Relaxed crystal structures

Mg14FeVO16 (Pmmm), relaxed in r2SCAN+U:
{"group": "Pmmm", "cell": {"a": 4.234, "b": 8.413, "c": 8.465}, "sites": [["Mg", "1a", 0, 0, 0], ["Mg", "1e", 0, 0.5, 0], ["Mg", "2o", 0.5, 0.2495, 0], ["Mg", "2p", 0.5, 0.249, 0.5], ["Mg", "2s", 0.5, 0, 0.2504], ["Mg", "2t", 0.5, 0.5, 0.249], ["Mg", "4u", 0, 0.2491, 0.248], ["Fe", "1c", 0, 0, 0.5], ["V", "1g", 0, 0.5, 0.5], ["O", "1b", 0.5, 0, 0], ["O", "1d", 0.5, 0, 0.5], ["O", "1f", 0.5, 0.5, 0], ["O", "1h", 0.5, 0.5, 0.5], ["O", "2m", 0, 0.251, 0], ["O", "2n", 0, 0.2468, 0.5], ["O", "2q", 0, 0, 0.242], ["O", "2r", 0, 0.5, 0.2457], ["O", "4v", 0.5, 0.2504, 0.251]]}

FeV2O6 (C2/c), relaxed in r2SCAN+U:
{"group": "C2/c", "cell": {"a": 9.964, "b": 9.056, "c": 5.803, "beta": 110.42}, "sites": [["Fe", "4e", 0, 0.086, 0.25], ["V", "8f", 0.2021, 0.4101, 0.2413], ["O", "8f", 0.1177, 0.0797, 0.647], ["O", "8f", 0.1388, 0.4917, 0.946], ["O", "8f", 0.1458, 0.238, 0.2225]]}

FeVO4 (P-1), relaxed in r2SCAN+U:
{"group": "P-1", "cell": {"a": 6.715, "b": 8.074, "c": 9.352, "alpha": 96.8, "beta": 106.44, "gamma": 101.6}, "sites": [["Fe", "2i", 0.0266, 0.1957, 0.4856], ["Fe", "2i", 0.2431, 0.8067, 0.088], ["Fe", "2i", 0.4673, 0.3899, 0.7113], ["V", "2i", 0.0059, 0.4972, 0.7575], ["V", "2i", 0.2004, 0.1014, 0.8419], ["V", "2i", 0.4772, 0.2004, 0.3718], ["O", "2i", 0.0499, 0.3546, 0.3468], ["O", "2i", 0.0557, 0.2006, 0.9269], ["O", "2i", 0.0551, 0.0294, 0.6472], ["O", "2i", 0.1503, 0.3732, 0.6765], ["O", "2i", 0.1602, 0.5958, 0.9296], ["O", "2i", 0.2365, 0.6325, 0.2352], ["O", "2i", 0.2541, 0.9373, 0.9242], ["O", "2i", 0.2669, 0.7976, 0.5393], ["O", "2i", 0.3519, 0.0149, 0.2482], ["O", "2i", 0.3565, 0.2317, 0.5177], ["O", "2i", 0.4516, 0.2378, 0.8587], ["O", "2i", 0.4734, 0.3717, 0.2806]]}

Mg2FeO4 (Cmmm), relaxed in r2SCAN+U:
{"group": "Cmmm", "cell": {"a": 5.966, "b": 8.188, "c": 2.919}, "sites": [["Mg", "4e", 0.25, 0.25, 0], ["Fe", "2c", 0.5, 0, 0.5], ["O", "4g", 0.2914, 0, 0], ["O", "4j", 0, 0.2725, 0.5]]}

Fe3O2(O2)3 (R-3m), relaxed in r2SCAN+U:
{"group": "R-3m", "cell": {"a": 6.617, "c": 9.422}, "sites": [["Fe", "9d", 0.5, 0, 0.5], ["O", "6c", 0, 0, 0.1368], ["O", "18f", 0.3956, 0, 0]]}
